Relaxed structures: amorphous Si74K19Al7 oxide

A learned potential made each cell by melting and quenching, and DFT then relaxed it at 0 K.

A cell of the glass, with its volume free (Al3K7O64Si28), relaxed in r2SCAN+rVV10:
102
Lattice="11.6436 0 0 0 11.6436 0 0 0 11.6436" pbc="T T T"
Al 5.529 4.28 0.028
O 5.386 2.538 0.078
O 7.743 9.711 0.288
O 2.59 4.582 0.365
O 3.386 7.086 0.384
Si 6.885 8.357 0.435
O 6.715 0.395 0.478
O 0.706 2.668 0.691
O 5.334 8.749 0.701
O 0.188 10.566 0.715
O 9.831 4.246 0.798
O 2.726 9.605 0.837
Si 8.073 11.197 0.811
Si 1.089 9.198 1.024
Si 6.327 1.831 1.197
Al 8.182 4.196 1.239
Si 3.798 8.419 1.173
O 7.748 2.553 1.321
O 5.551 4.685 1.686
O 7.618 7.561 1.658
K 11.223 6.238 2.118
Si 0.906 2.396 2.24
O 2.276 1.482 2.42
O 0.787 8.462 2.366
O 8.29 11.447 2.402
O 5.673 1.756 2.702
O 7.882 5.026 2.727
O 3.69 8.158 2.774
O 11.387 1.536 3.012
O 1.111 3.835 3.025
Si 6.297 5.231 2.986
O 9.521 8.945 2.95
Si 8.021 8.231 3.077
O 3.238 5.528 3.217
O 5.687 6.708 3.304
O 6.966 9.444 3.394
Si 4.111 6.873 3.662
Si 7.662 10.864 3.791
Si 2.775 1.428 3.977
Si 2.36 4.364 3.961
O 11.366 10.66 4.149
O 4.081 0.573 4.343
Si 5.543 1.314 4.272
O 3.166 2.973 4.316
O 5.861 4.431 4.298
O 8.166 7.25 4.326
Si 10.091 9.668 4.326
Si 11.6 0.617 4.373
O 6.651 0.192 4.538
K 9.515 3.544 4.571
O 10.498 5.94 4.712
O 1.519 0.85 4.831
K 1.081 7.685 4.805
O 8.869 10.615 4.829
O 3.804 7.102 5.23
Si 9.485 6.988 5.286
O 1.918 4.979 5.365
O 10.277 8.474 5.413
O 10.607 1.224 5.474
O 5.662 2.335 5.546
Si 5.72 3.964 5.815
Al 3.183 5.81 6.269
O 7.103 4.385 6.58
O 4.441 4.598 6.57
O 8.701 6.635 6.69
Si 10.513 1.095 7.144
O 9.528 4.32 7.426
Si 8.212 5.264 7.381
O 2.198 6.697 7.414
O 11.566 11.518 7.474
O 11.365 2.465 7.612
K 2.464 2.573 7.568
K 3.336 9.453 7.596
O 9.075 1.076 7.719
O 0.405 4.885 8.229
Si 10.826 3.824 8.27
O 2.369 0.169 8.62
Si 1.231 6.227 8.629
O 7.576 5.609 8.838
Si 0.891 11.296 8.773
O 0.051 7.294 9.008
O 1.041 9.649 9.007
K 8.067 1.809 9.817
O 10.193 3.645 9.787
O 2.282 6.112 9.845
Si 0.147 8.629 9.913
O 1.823 3.008 9.973
O 0.001 0.189 10.084
O 10.453 9.493 10.331
Si 7.84 6.021 10.371
O 4.672 5.276 10.586
O 9.451 6.064 10.635
O 7.093 7.4 10.776
Si 10.342 4.725 11.005
Si 3.234 5.786 11.099
Si 10.811 10.901 11.125
K 2.872 0.822 11.184
O 0.264 4.995 11.167
Si 1.379 3.753 11.259
O 7.301 4.778 11.346
O 0.822 8.247 11.332
O 9.427 11.622 11.637

A cell of the glass, with its volume free (Al3K7O62Si27), relaxed in r2SCAN+rVV10:
99
Lattice="11.78 0 0 0 11.78 0 0 0 11.78" pbc="T T T"
K 6.852 6.943 0.301
O 0.092 9.137 0.437
Si 10.612 10.117 0.4
K 9.101 1.418 0.749
O 2.697 10.747 0.744
O 1.169 6.85 0.997
O 8.313 4.416 1.132
Si 0.583 8.205 1.683
O 10.233 10.576 1.918
Si 2.272 10.57 2.241
K 6.704 2.893 2.499
O 1.71 9.028 2.523
O 10.952 8.075 2.561
K 2.321 5.063 2.722
O 1.034 11.515 2.837
Si 10.169 9.416 3.087
O 3.622 10.979 3.077
O 9.126 2.144 3.282
K 9.893 4.859 3.262
O 8.612 9.203 3.497
O 5.052 4.239 3.644
O 6.229 10.535 3.909
O 4.375 8.702 3.973
Si 4.627 10.289 4.119
Si 0.219 11.356 4.248
O 0.427 5.73 4.285
O 11.044 10.015 4.312
Si 9.382 1.227 4.526
Si 7.733 10.223 4.47
O 8.548 11.595 4.532
O 10.996 0.787 4.657
O 3.817 6.273 4.763
Si 4.419 4.756 4.965
Si 4.413 7.68 5.226
O 1.364 11.003 5.347
O 2.908 1.343 5.416
O 3.031 3.936 5.365
O 5.975 7.536 5.624
O 4.141 10.855 5.57
Si 0.235 6.219 5.754
O 8.773 1.944 5.927
O 7.709 9.51 5.92
Si 2.747 11.606 5.941
O 10.402 6.617 6.015
Si 2.894 2.666 6.332
O 1.045 7.54 6.303
O 8.643 4.667 6.404
O 5.282 4.773 6.373
O 3.533 8.321 6.411
O 10.831 3.185 6.626
Si 6.932 8.281 6.702
Si 9.235 3.212 6.784
K 10.61 9.24 6.917
O 0.685 5.182 6.955
Si 9.248 6.086 7.045
O 8.088 7.211 7.109
O 1.542 2.694 7.202
Si 2.256 7.92 7.313
O 4.138 2.635 7.39
Si 0.342 3.721 7.446
O 2.525 11.625 7.536
Si 5.051 3.951 7.741
O 6.06 8.903 7.865
O 1.687 9.216 8.088
O 6.457 3.333 8.23
O 2.784 6.803 8.346
O 8.99 3.06 8.487
O 9.907 5.736 8.456
Si 1.614 10.753 8.581
O 11.771 11.079 8.569
O 4.343 4.776 8.924
O 11.686 3.613 9.011
K 5.044 0.488 9.224
O 9.875 8.275 9.364
O 9.235 10.733 9.359
O 10.494 1.333 9.5
Si 10.355 2.907 9.539
Si 7.441 3.102 9.483
Si 3.767 6.195 9.506
Al 5.671 8.736 9.559
Si 10.63 11.532 9.632
Al 10.428 6.687 9.848
O 5.021 7.123 9.883
O 2.191 11.08 9.998
Si 8.836 9.266 10.072
O 0.325 6.706 10.246
O 7.316 8.834 10.178
O 7.32 1.783 10.294
O 7.635 4.484 10.305
O 4.673 9.903 10.344
O 2.794 5.853 10.792
O 9.925 3.475 10.967
O 2.368 8.373 10.979
Al 3.064 9.958 11.012
Si 1.622 6.977 11.132
O 9.485 6.119 11.212
O 10.979 11.364 11.222
Si 8.834 4.671 11.455
O 9.263 9.426 11.653

A cell of the glass, with its volume free (Al2K8O63Si28), relaxed in r2SCAN+rVV10:
101
Lattice="11.3974 0 0 0 11.3974 0 0 0 11.3974" pbc="T T T"
O 11.273 5.517 0.044
O 6.543 2.831 0.147
Si 3.354 5.476 0.145
K 3.529 10.847 0.128
Si 0.734 4.182 0.333
O 9.685 7.631 0.318
O 5.658 7.221 0.536
O 9.579 10.048 0.57
Si 8.419 8.845 0.803
O 2.64 6.73 0.893
O 4.539 4.965 1.141
Si 10.603 6.593 1.073
O 5.675 0.63 1.359
O 7.228 9.936 1.428
O 1.05 1.355 1.519
Si 6.379 2.148 1.539
Si 5.599 6.078 1.686
O 0.758 3.921 1.964
O 7.07 5.517 2.03
O 0.361 7.255 2.039
O 9.673 5.668 2.057
Si 1.963 7.3 2.242
O 8.189 7.906 2.199
O 7.841 1.869 2.304
Si 6.147 10.739 2.273
O 3.059 2.863 2.442
O 2.401 8.843 2.438
Si 1.48 2.542 2.521
Si 8.325 6.366 2.642
O 4.793 9.873 2.616
K 11.219 10.688 2.717
O 5.58 2.856 2.804
O 4.99 6.715 3.048
Si 3.356 9.799 3.372
O 2.432 6.42 3.548
O 2.617 11.203 3.454
Si 4.198 2.999 3.595
O 6.626 0.008 3.699
Si 7.815 1.167 3.771
O 1.124 2.12 4.029
O 9.17 0.39 4.09
Si 3.941 6.072 4.105
O 8.473 6.245 4.23
O 4.115 4.488 4.295
Al 2.349 1.013 4.694
O 3.859 1.944 4.785
K 11.38 4.486 4.81
O 3.425 9.137 4.856
O 7.439 2.181 4.982
O 4.261 6.772 5.534
O 11.028 10.508 5.462
Al 9.327 10.846 5.547
O 8.318 9.433 5.625
Si 8.211 6.012 5.791
O 7.382 4.646 5.987
Si 4.274 8.352 5.982
O 5.708 9.122 5.993
O 1.949 0.195 6.162
Si 7.74 3.053 6.343
K 5.501 0.477 6.366
O 7.21 7.114 6.404
O 9.372 3.232 6.488
O 9.668 6.191 6.532
Si 7.21 8.735 6.504
Si 0.657 10.771 6.664
O 8.892 0.35 6.991
O 0.52 3.415 7.202
O 0.95 9.319 7.329
O 6.805 2.604 7.537
O 3.731 8.295 7.487
K 5.293 4.989 7.65
Si 10.45 3.391 7.736
O 11.364 0.227 7.889
Si 10.099 6.295 8.127
O 7.335 9.05 8.109
K 2.428 1.878 8.155
Si 9.827 0.65 8.252
O 0.101 7.084 8.366
O 10.088 4.758 8.632
O 3.816 10.768 8.63
O 9.911 2.195 8.747
Si 0.668 8.581 8.742
Si 3.54 9.238 8.828
O 8.941 7.088 8.911
Si 7.656 7.966 9.285
O 6.404 6.888 9.378
O 2.112 8.667 9.479
O 9.26 11.223 9.558
K 6.534 0.878 9.725
O 10.968 9.266 9.72
O 4.577 8.68 10.008
O 4.078 6.036 10.189
Si 5.174 7.246 10.383
O 2.326 1.416 10.569
Si 10.294 10.469 10.577
O 7.692 8.704 10.702
K 8.803 3.794 10.907
O 0.013 0.142 10.989
O 0.098 2.867 11.039
O 2.249 4.383 11.175
Si 0.943 1.43 11.262

A cell of the glass, with its volume free (Al3K7O64Si28), relaxed in r2SCAN+rVV10:
102
Lattice="11.4612 0 0 0 11.4612 0 0 0 11.4612" pbc="T T T"
Si 5.347 10.66 0.119
O 4.866 0.719 0.238
Si 10.502 6.363 0.307
K 1.354 3.233 0.455
O 4.08 9.761 0.532
O 7.882 4.078 0.797
Al 5.137 2.272 1.018
O 6.661 10.353 1.012
O 11.241 5.233 1.095
O 1.541 9.338 1.076
O 3.542 6.286 1.289
O 10.178 7.647 1.331
O 6.662 1.958 1.794
O 9.302 2.139 1.903
Si 7.88 2.956 1.94
O 3.973 3.042 2.049
O 9.053 10.975 2.137
Si 7.625 10.151 2.263
O 7.979 8.59 2.39
K 1.253 7.225 2.629
Si 9.231 7.625 2.661
Al 4.51 6.308 2.797
Si 9.535 0.887 2.91
O 8.705 6.133 2.93
K 3.196 10.679 2.913
O 1.558 3.487 3.106
O 6.102 5.723 3.238
Si 3.098 3.545 3.306
O 11.045 1.028 3.427
O 7.869 3.737 3.361
K 10.742 4.187 3.549
O 4.441 7.924 3.518
O 6.856 10.593 3.613
Si 7.553 5.282 3.724
O 3.469 5.187 3.805
O 10.074 8.054 3.981
O 8.558 1.037 4.204
O 5.925 1.39 4.503
O 11.245 10.254 4.5
Si 7.147 0.366 4.614
O 3.66 2.733 4.612
Si 0.377 0.301 4.699
O 1.916 0.454 4.704
Si 4.506 8.252 5.106
Si 10.523 9.03 5.209
O 7.993 5.338 5.301
Al 2.861 5.725 5.44
O 4.051 9.818 5.354
Si 4.8 2.021 5.452
O 1.132 5.886 5.457
O 3.467 7.282 5.838
O 5.986 8.024 5.822
O 11.163 0.876 6.112
O 0.169 8.304 6.134
O 9.246 9.513 6.094
O 7.267 11.296 6.127
O 4.15 0.864 6.375
O 10.266 6.193 6.425
O 5.486 3.101 6.455
Si 0.32 6.744 6.553
K 1.816 2.492 6.715
O 3.311 4.598 6.672
Si 8.771 5.679 6.681
Si 3.825 10.757 6.666
O 5.677 5.691 7.006
Si 8.357 10.503 7.021
Si 4.797 4.376 7.209
Si 6.319 7.148 7.166
O 7.911 6.87 7.367
O 2.44 10.585 7.465
O 9.042 4.38 7.635
Si 10.726 0.794 7.666
O 5.007 10.373 7.716
O 9.265 0.128 7.798
O 0.97 6.675 8.054
O 10.662 2.337 8.177
O 7.547 9.74 8.178
O 5.752 7.945 8.474
Si 6.003 9.538 8.645
O 0.246 11.382 8.616
Si 10.071 3.733 8.727
O 4.793 3.978 8.762
Si 1.905 11.327 8.857
O 2.503 1.303 9.039
K 5.085 1.407 9.064
O 11.365 4.634 9.142
Si 0.765 5.984 9.516
O 6.992 4.915 9.91
O 9.211 3.504 10.079
Si 5.425 4.558 10.139
O 5.827 10.211 10.092
O 2.119 10.309 10.123
O 2.098 5.537 10.376
O 4.695 5.946 10.477
O 11.373 6.988 10.491
O 2.921 7.91 10.673
Si 8.291 4.634 10.82
O 9.083 6.018 11.022
Si 3.307 6.422 11.141
K 10.852 9.81 11.097
O 5.253 3.369 11.16
Si 2.6 9.352 11.372

A cell of the glass, with its volume free (Al3K7O64Si28), relaxed in r2SCAN+rVV10:
102
Lattice="11.531 0 0 0 11.531 0 0 0 11.531" pbc="T T T"
O 9.469 0.741 0.156
O 3.582 5.017 0.168
O 2.906 0.342 0.348
O 5.003 2.736 0.303
Si 6.585 2.449 0.358
Al 10.973 0.014 0.749
Si 2.026 1.709 0.729
O 6.931 5.485 0.67
O 0.468 1.446 0.889
O 4.899 9.921 0.856
O 7.124 8.018 1.188
O 4.047 7.284 1.312
Si 3.708 10.958 1.389
O 10.999 6.353 1.458
O 7.161 2.811 1.838
Si 7.239 6.524 1.883
Si 4.227 8.755 1.889
K 10.521 3.324 1.991
O 2.881 9.708 2.069
O 10.344 10.684 2.128
O 2.591 2.229 2.164
O 8.722 6.23 2.428
O 4.425 0.419 2.463
K 7.328 10.544 2.483
Si 10.223 6.66 2.883
Si 3.77 1.761 3.135
O 6.283 6.255 3.141
O 4.87 2.974 3.195
O 10.273 8.229 3.234
Si 6.488 2.878 3.32
O 5.03 8.754 3.29
Si 10.661 9.811 3.423
O 0.822 3.717 3.827
O 6.794 1.4 3.91
K 3.26 4.964 4.03
O 0.581 9.996 4.001
O 10.723 5.761 4.127
O 7.08 4.043 4.244
O 9.492 10.27 4.549
O 3.347 1.402 4.638
Si 6.9 5.677 4.593
Si 4.797 9.418 4.778
O 5.788 10.71 4.8
Si 0.144 4.617 4.898
O 3.295 9.763 5.06
O 8.107 6.39 5.25
Si 6.413 0.581 5.263
O 10.316 1.15 5.384
Al 1.592 9.679 5.361
O 5.563 5.726 5.566
Si 9.362 11.393 5.69
O 1.196 5.483 5.82
O 7.834 0.334 5.934
O 1.15 8.092 5.938
O 5.429 8.389 5.857
O 10.793 3.722 6.038
Si 3.874 1.961 6.095
O 5.469 1.441 6.238
O 3.765 3.498 6.291
K 9.903 7.794 6.306
O 3.418 6.779 6.443
Si 5.014 6.955 6.469
Si 10.791 2.192 6.564
Si 1.784 6.794 6.607
O 1.173 10.844 6.562
O 3.167 1.027 7.245
O 0.703 1.801 7.223
O 9.64 10.782 7.174
Si 1.655 0.477 7.497
K 6.136 3.858 7.585
O 9.726 1.84 7.791
O 5.715 6.894 7.937
K 2.039 3.964 8.213
O 1.472 6.575 8.154
Si 9.574 0.323 8.416
O 1.728 11.522 9.07
O 0.687 9.054 9.164
O 8.217 0.263 9.326
O 10.769 11.383 9.338
O 4.35 3.623 9.448
Si 6.233 6.872 9.456
K 4.425 0.661 9.56
O 7.244 5.584 9.59
Al 1.136 7.441 9.62
Si 0.572 10.526 9.754
O 7.118 8.151 9.953
O 11.391 6.519 10.341
O 4.999 6.798 10.443
O 2.467 7.329 10.728
O 7.474 3.313 10.836
Si 3.887 3.601 10.943
Si 8.199 0.134 10.959
Si 7.798 4.893 10.957
O 2.459 2.767 11.114
O 9.366 5.141 11.247
Si 7.899 8.508 11.336
O 0.466 10.502 11.346
Si 3.701 6.601 11.379
O 9.333 7.78 11.397
O 8.01 10.107 11.402
O 6.826 0.884 11.489
Si 10.328 6.475 11.486

A cell of the glass, with its volume free (Al2K8O65Si29), relaxed in r2SCAN+rVV10:
104
Lattice="11.597 0 0 0 11.597 0 0 0 11.597" pbc="T T T"
O 5.669 4.97 0.302
O 7.832 6.529 0.383
K 0.441 6.826 0.412
O 5.025 9.362 0.638
O 2.456 9.368 0.767
O 9.991 1.518 0.862
Si 4.314 5.66 0.927
Si 8.362 7.945 1.033
K 5.214 2.166 1.303
O 7.671 2.769 1.51
K 0.765 2.081 1.562
O 3.45 4.491 1.611
O 9.762 7.768 1.705
O 4.798 6.93 1.836
Si 8.875 1.833 1.935
Si 5.49 8.414 1.9
O 0.847 11.075 1.926
O 7.093 8.355 1.989
K 9.279 4.974 2.094
Si 2.068 10.144 2.185
O 8.336 0.334 2.491
K 10.293 10.157 2.694
O 3.378 11.02 2.748
O 1.89 6.171 2.861
Si 2.628 4.675 3.039
O 1.861 8.862 3.207
O 5.026 9.094 3.296
O 5.907 0.048 3.383
O 9.532 2.498 3.411
O 1.75 3.465 3.454
Si 4.653 10.624 3.665
Si 7.483 0.028 3.811
Si 1.828 7.417 3.924
O 3.927 4.907 4.019
O 7.916 10.149 4.341
O 0.433 7.287 4.731
Si 9.388 1.879 4.901
O 7.927 1.112 4.956
O 3.063 7.219 4.966
O 10.605 0.774 5.093
O 5.598 6.584 5.141
O 10.238 9.107 5.13
Si 4.099 5.99 5.19
O 4.386 10.794 5.236
Si 8.664 9.275 5.475
O 7.937 7.829 5.56
K 2.813 2.422 5.702
Si 11.433 8.257 5.882
O 1.432 0.056 6.225
O 9.502 2.867 6.212
Si 6.462 7.487 6.153
Si 0.007 0.73 6.391
O 3.76 5.13 6.513
O 5.772 8.894 6.48
O 0.957 9.092 6.59
O 11.169 4.847 6.738
Si 4.853 10.206 6.682
O 0.325 2.273 6.832
O 8.592 10.065 6.88
O 10.695 7.439 7.056
Si 10.756 3.344 7.185
Al 1.89 10.323 7.315
O 5.792 11.344 7.39
O 6.589 6.582 7.485
O 3.546 9.88 7.484
O 10.699 0.048 7.585
Si 10.615 6.009 7.738
O 9.029 5.707 7.907
Si 9.285 11.02 7.976
Si 3.774 4.698 8.063
O 4.958 3.531 8.223
O 8.178 0.576 8.326
O 2.437 3.94 8.516
O 3.584 1.164 8.624
Si 7.752 6.386 8.576
Si 6.656 0.086 8.703
O 10.581 3.387 8.82
O 3.999 6.126 8.821
O 1.593 10.891 8.954
Si 4.658 2.266 9.233
O 11.354 5.878 9.173
O 8.08 7.861 9.184
O 9.449 10.116 9.327
O 6.02 1.374 9.5
O 6.856 10.309 9.587
Si 2.592 0.321 9.667
O 7.243 5.322 9.711
Si 8.13 9.31 9.901
Al 2.198 3.143 10.088
Si 11.077 4.471 10.067
Si 4.123 7.047 10.119
O 3.555 8.553 10.107
O 1.71 1.464 10.404
K 8.39 2.757 10.504
O 3.95 2.896 10.547
O 5.69 7.182 10.559
O 3.605 11.127 10.723
O 0.898 4.057 10.755
K 11.248 11.351 11.047
Si 6.657 5.964 11.071
O 9.988 4.707 11.161
O 3.368 6.254 11.336
Si 3.681 9.627 11.336
O 8.352 9.114 11.469
